Crystal record: Y2VBiO8 (I-4m2)

Y2VBiO8 was built from Y2VAsO8 (I-4m2; itself a constructed crystal) by replacing As by Bi.

Method
Our DFT code relaxed the cell in r2SCAN, with our DFT code's soft PAW datasets, plane waves to 500 eV, Gaussian smearing of 0.02 eV. That geometry also served for the hybrid HSE06 (our DFT code). A copy was also relaxed with PBEsol (our DFT code).

Computing times, on virtual CPUs of a shared AMD EPYC server
Method | k-points | One run
r2SCAN (our DFT code) | 6×6×6 | 82 s on 1 CPU
PBEsol (our DFT code) | 6×6×6 | 58 s on 1 CPU
r2SCAN+D3(BJ)-ATM (our DFT code) | 6×6×6 | 53 s on 1 CPU
HSE06 (our DFT code) | 3×3×3 | 56 s on 1 CPU
DD-RSH-CAM (VASP) | 3×3×3 | not given
HSE06+BSE (VASP) | 5×5×5 | not given
One run is the wall time to compute the 12-atom cell from scratch, at fixed geometry with those k-points, plus any analysis of its bands, orbitals and charges, which differs between methods. One run of DD-RSH-CAM (VASP) leaves out the run for its permittivity. The time of a method with +BSE in its name includes its semilocal bands and screening, but not the run whose gap it borrows.

Spin-orbit coupling is left out of the properties listed below, though the crystal holds Bi.

Structure
data_Y2VBiO8
_symmetry_space_group_name_H-M 'I-4m2'
_symmetry_Int_Tables_number 119
_cell_length_a 7.243
_cell_length_b 7.243
_cell_length_c 6.63
_cell_angle_alpha 90
_cell_angle_beta 90
_cell_angle_gamma 90
loop_
_atom_site_label
_atom_site_fract_x
_atom_site_fract_y
_atom_site_fract_z
O1 0.1816 0 0.334
O2 0 0.3069 0.0395
V1 0 0 0.5
Bi1 0 0.5 0.25
Y1 0 0 0
Y2 0.5 0 0.25

Y has 8 O at 2.24 to 2.58 Å; V has 4 O at 1.71 Å; Bi has 4 O at 1.98 Å.

Properties
Property | Method and value
Band gap (eV) | r2SCAN gives 2.25, HSE06 gives 3.35, PBEsol gives 1.76
Formation energy (eV/atom) | r2SCAN gives −2.645, PBEsol gives −2.477
Volume per atom (Å³) | r2SCAN gives 14.49, PBEsol gives 14.34
Bulk modulus (GPa) | PBEsol gives 126
Mean electronic permittivity | PBEsol gives 4.68
Shear modulus (GPa) | PBEsol gives 41

In r2SCAN the gap is direct; the valence edge is mainly O p; the conduction edge is mainly O p and Bi s. The hybrid DD-RSH-CAM in the program VASP disagrees on the band gap, giving 4.81 eV. Excitons were added by the Bethe-Salpeter equation (HSE06+BSE, in VASP), on r2SCAN bands moved rigidly to the gap of HSE06. In tests, such excitons' binding energies lay 10 to 90% above those of published calculations. The ions are held still. In a polar crystal their screening weakens the real binding, at times severalfold if it is well under 1 eV. HSE06's gap is often 1 to 3 eV too narrow in a wide-gap crystal, and about 1 eV in a thin film, which puts the excitons too low by as much, and an index up to 15% too high. In HSE06+BSE, the lowest direct exciton's binding energy is 1.10 eV and the lowest bright exciton's energy is 2.49 eV. The binding energy counts from the smallest direct gap, and that exciton is dark or weak.

Stability
At 0 K, r2SCAN finds no imaginary vibration at the zone centre.